Relaxed structures from a DFT study of the Σ7 (41-50) twin boundary in WC-type MoP

They can include metastable forms and reference structures, such as a clean host or a free molecule. Learned potentials proposed many of the starting structures, and made any amorphous part.

One form of the boundary (40 Mo and 40 P atoms), relaxed in r2SCAN:
80
Lattice="3.1813 0 0 0 14.8257 0 0 0 24.7387" pbc="T T T"
Mo 0.795 12.552 0.297
P 2.386 2.613 0.361
Mo 0.795 9.408 0.968
P 2.386 14.289 0.965
P 2.386 11.191 1.544
Mo 0.795 6.166 1.627
Mo 0.795 2.975 2.183
P 2.386 7.952 2.156
P 2.386 4.728 2.84
Mo 0.795 14.648 2.812
P 2.386 1.563 3.418
Mo 0.795 11.584 3.398
Mo 0.795 8.226 3.988
P 2.386 13.39 4.27
P 2.386 10.04 4.399
Mo 0.795 5.084 4.676
Mo 0.795 1.947 5.208
P 2.386 6.849 5.251
P 2.386 3.655 5.875
Mo 2.386 11.612 6.128
Mo 2.386 14.68 6.508
P 0.795 9.761 6.702
Mo 0.795 7.234 7.006
P 0.795 13.042 7.248
P 0.795 1.363 7.597
Mo 0.795 3.923 7.694
P 2.386 5.706 8.196
Mo 2.386 9.669 8.585
Mo 2.386 12.843 9.079
P 0.795 7.94 9.264
Mo 2.386 1.259 9.523
P 0.795 11.111 9.739
Mo 2.386 4.431 10.232
P 0.795 14.345 10.23
P 0.795 2.687 10.786
Mo 2.386 7.562 11.065
P 0.795 5.759 11.503
Mo 2.386 10.757 11.555
Mo 2.386 13.973 12.089
P 0.795 9.025 12.203
Mo 2.386 2.274 12.666
P 0.795 12.213 12.731
P 0.795 0.537 13.334
Mo 2.386 5.417 13.337
P 0.795 3.635 13.913
Mo 2.386 8.66 13.997
P 0.795 6.874 14.526
Mo 2.386 11.851 14.552
Mo 2.386 0.178 15.181
P 0.795 10.098 15.209
Mo 2.386 3.242 15.768
P 0.795 13.263 15.788
Mo 2.386 6.599 16.357
P 0.795 1.436 16.64
P 0.795 4.785 16.769
Mo 2.386 9.742 17.046
P 0.795 7.977 17.62
Mo 2.386 12.878 17.577
P 0.795 11.171 18.244
Mo 0.795 3.214 18.497
Mo 0.795 0.145 18.878
P 2.386 5.065 19.071
Mo 2.386 7.591 19.375
P 2.386 1.784 19.617
P 2.386 13.462 19.966
Mo 2.386 10.903 20.063
P 0.795 9.12 20.565
Mo 0.795 5.156 20.954
Mo 0.795 1.983 21.448
P 2.386 6.886 21.633
Mo 0.795 13.566 21.893
P 2.386 3.715 22.109
P 2.386 0.481 22.6
Mo 0.795 10.395 22.602
P 2.386 12.139 23.155
Mo 0.795 7.263 23.435
Mo 0.795 4.069 23.924
P 2.386 9.067 23.873
Mo 0.795 0.853 24.458
P 2.386 5.801 24.572

One form of the boundary (38 Mo and 38 P atoms), relaxed in r2SCAN:
76
Lattice="3.1813 0 0 0 14.8257 0 0 0 23.449" pbc="T T T"
P 2.386 2.829 0.223
Mo 0.795 12.719 0.458
Mo 0.795 9.52 1.013
P 2.386 14.49 1.009
Mo 0.795 6.401 1.437
P 2.386 11.283 1.65
Mo 0.795 3.21 2.023
P 2.386 8.115 2.214
P 2.386 4.981 2.642
Mo 0.795 14.822 2.834
P 2.386 1.808 3.256
Mo 0.795 11.599 3.502
Mo 0.795 8.489 4.073
P 2.386 13.402 4.09
Mo 0.795 5.321 4.501
P 2.386 10.228 4.795
Mo 0.795 2.23 4.98
P 2.386 7.046 5.194
P 2.386 3.894 5.64
Mo 2.386 14.811 6.058
P 0.795 12.96 6.531
Mo 0.795 10.463 6.644
Mo 0.795 7.265 7.02
P 0.795 1.415 7.23
Mo 0.795 4.01 7.436
P 2.386 8.944 7.889
P 2.386 5.741 8.062
Mo 2.386 12.804 8.398
P 0.795 11.036 8.978
Mo 2.386 1.156 9.077
P 0.795 14.212 9.618
Mo 2.386 4.202 9.876
Mo 2.386 7.419 9.974
P 0.795 2.491 10.369
Mo 2.386 10.544 10.779
P 0.795 5.762 10.892
P 0.795 8.734 11.271
Mo 2.386 13.787 11.43
P 0.795 11.997 11.948
Mo 2.386 2.106 12.183
P 0.795 0.336 12.734
Mo 2.386 5.305 12.737
Mo 2.386 8.424 13.162
P 0.795 3.543 13.374
Mo 2.386 11.616 13.748
P 0.795 6.711 13.939
P 0.795 9.844 14.367
Mo 2.386 0.004 14.559
P 0.795 13.018 14.98
Mo 2.386 3.227 15.227
P 0.795 1.423 15.814
Mo 2.386 6.336 15.798
Mo 2.386 9.504 16.226
P 0.795 4.598 16.52
Mo 2.386 12.595 16.704
P 0.795 7.779 16.918
P 0.795 10.932 17.364
Mo 0.795 0.015 17.782
P 2.386 1.866 18.255
Mo 2.386 4.363 18.369
Mo 2.386 7.561 18.744
P 2.386 13.411 18.954
Mo 2.386 10.816 19.16
P 0.795 5.881 19.613
P 0.795 9.085 19.786
Mo 0.795 2.022 20.122
P 2.386 3.79 20.702
Mo 0.795 13.67 20.802
P 2.386 0.613 21.342
Mo 0.795 10.624 21.601
Mo 0.795 7.406 21.698
P 2.386 12.335 22.093
Mo 0.795 4.281 22.503
P 2.386 9.063 22.617
P 2.386 6.092 22.995
Mo 0.795 1.038 23.154

One form of the boundary (40 Mo and 40 P atoms), relaxed in r2SCAN:
80
Lattice="3.1813 0 0 0 14.8257 0 0 0 24.6652" pbc="T T T"
Mo 2.386 8.65 0.093
Mo 2.386 5.477 0.638
P 0.795 10.443 0.59
Mo 2.386 2.265 1.229
P 0.795 7.222 1.304
Mo 2.386 13.93 1.712
P 0.795 4.057 1.8
P 0.795 0.816 2.398
Mo 2.386 10.765 2.433
P 0.795 12.547 2.947
Mo 2.386 7.579 3.128
Mo 2.386 4.489 3.626
P 0.795 9.338 3.662
Mo 2.386 1.146 4.271
P 0.795 2.932 4.563
P 0.795 6.26 4.552
Mo 2.386 12.959 4.754
Mo 2.386 9.731 5.433
P 0.795 14.646 5.636
P 0.795 11.581 5.902
Mo 0.795 4.394 6.327
P 2.386 2.411 6.631
Mo 0.795 7.48 6.8
P 2.386 5.749 7.49
Mo 0.795 10.319 7.841
Mo 0.795 13.482 7.776
P 2.386 8.593 8.157
Mo 0.795 1.984 8.511
P 2.386 11.913 8.753
P 2.386 0.133 8.986
Mo 0.795 5.187 9.29
P 2.386 3.375 9.768
Mo 0.795 8.248 10.011
P 2.386 6.506 10.605
Mo 0.795 11.507 10.574
Mo 0.795 14.656 10.927
P 2.386 9.715 11.147
Mo 0.795 3.02 11.612
P 2.386 12.958 11.719
P 2.386 1.236 12.166
Mo 0.795 6.176 12.426
P 2.386 4.382 12.922
Mo 0.795 9.349 12.971
P 2.386 7.603 13.637
Mo 0.795 12.561 13.561
Mo 0.795 0.896 14.045
P 2.386 10.768 14.132
P 2.386 14.01 14.731
Mo 0.795 4.061 14.766
P 2.386 2.278 15.28
Mo 0.795 7.247 15.461
P 2.386 5.487 15.995
Mo 0.795 10.337 15.959
Mo 0.795 13.68 16.604
P 2.386 8.566 16.885
P 2.386 11.894 16.896
Mo 0.795 1.867 17.087
Mo 0.795 5.094 17.765
P 2.386 0.179 17.969
P 2.386 3.245 18.235
Mo 2.386 10.431 18.659
P 0.795 12.415 18.964
Mo 2.386 7.345 19.133
P 0.795 9.076 19.822
Mo 2.386 1.344 20.109
Mo 2.386 4.507 20.174
P 0.795 6.232 20.49
Mo 2.386 12.842 20.843
P 0.795 2.912 21.086
P 0.795 14.693 21.319
Mo 2.386 9.639 21.622
P 0.795 11.451 22.1
Mo 2.386 6.578 22.344
Mo 2.386 3.318 22.907
P 0.795 8.32 22.938
Mo 2.386 0.17 23.259
P 0.795 5.111 23.479
Mo 2.386 11.805 23.945
P 0.795 1.868 24.052
P 0.795 13.59 24.499

The cleaved cell (40 Mo and 40 P atoms, net moment 0.5 μB), relaxed in r2SCAN with forces of up to 0.14 eV/Å left:
80
Lattice="3.1813 0 0 0 14.8257 0 0 0 37.7387" pbc="T T F"
P 0.798 9.519 6.829
Mo 2.389 11.373 6.768
Mo 2.389 14.764 7.191
Mo 0.798 7.172 7.491
P 0.798 13.014 7.518
P 0.798 1.621 7.884
P 2.389 5.535 7.984
Mo 0.798 3.914 8.592
Mo 2.389 9.574 8.896
Mo 2.389 12.82 9.423
P 0.798 7.829 9.668
Mo 2.389 1.255 9.876
P 0.798 11.054 10.058
P 0.798 14.318 10.573
Mo 2.389 4.393 10.762
P 0.798 2.633 11.184
Mo 2.389 7.58 11.493
P 0.798 5.804 11.938
Mo 2.389 10.757 11.907
Mo 2.389 13.979 12.462
P 0.798 9.047 12.595
Mo 2.389 2.279 13.067
P 0.798 12.219 13.08
P 0.798 0.544 13.722
Mo 2.389 5.439 13.762
P 0.798 3.641 14.312
Mo 2.389 8.673 14.399
P 0.798 6.894 14.942
Mo 2.389 11.852 14.916
Mo 2.389 0.173 15.564
P 0.798 10.112 15.601
Mo 2.389 3.236 16.158
P 0.798 13.254 16.16
Mo 2.389 6.609 16.778
P 0.798 1.425 17.026
P 0.798 4.786 17.152
Mo 2.389 9.757 17.441
P 0.798 7.997 18.024
Mo 2.389 12.881 17.957
P 0.798 11.184 18.637
Mo 0.798 3.221 18.878
Mo 0.798 0.155 19.256
P 2.389 5.081 19.434
Mo 2.389 7.606 19.775
P 2.389 1.794 19.998
P 2.389 13.474 20.344
Mo 2.389 10.914 20.457
P 0.798 9.129 20.963
Mo 0.798 5.179 21.329
Mo 0.798 2.005 21.826
P 2.389 6.9 22.03
Mo 0.798 13.572 22.276
P 2.389 3.739 22.493
P 2.389 0.499 22.967
Mo 0.798 10.399 22.99
P 2.389 12.139 23.53
Mo 0.798 7.277 23.831
Mo 0.798 4.095 24.31
P 2.389 9.078 24.28
Mo 0.798 0.875 24.815
P 2.389 5.825 24.976
Mo 0.798 12.538 25.399
P 2.389 2.642 25.495
P 2.389 14.283 26.015
Mo 0.798 9.422 26.112
P 2.389 11.192 26.702
Mo 0.798 6.202 26.773
Mo 0.798 3.002 27.338
P 2.389 8 27.341
Mo 0.798 14.646 27.827
P 2.389 4.769 27.964
P 2.389 1.542 28.504
Mo 0.798 11.549 28.497
Mo 0.798 8.341 29.124
P 2.389 13.364 29.262
Mo 0.798 5.102 29.75
P 2.389 10.151 29.793
Mo 0.798 2.008 30.205
P 2.389 6.907 30.419
P 2.389 3.613 30.971
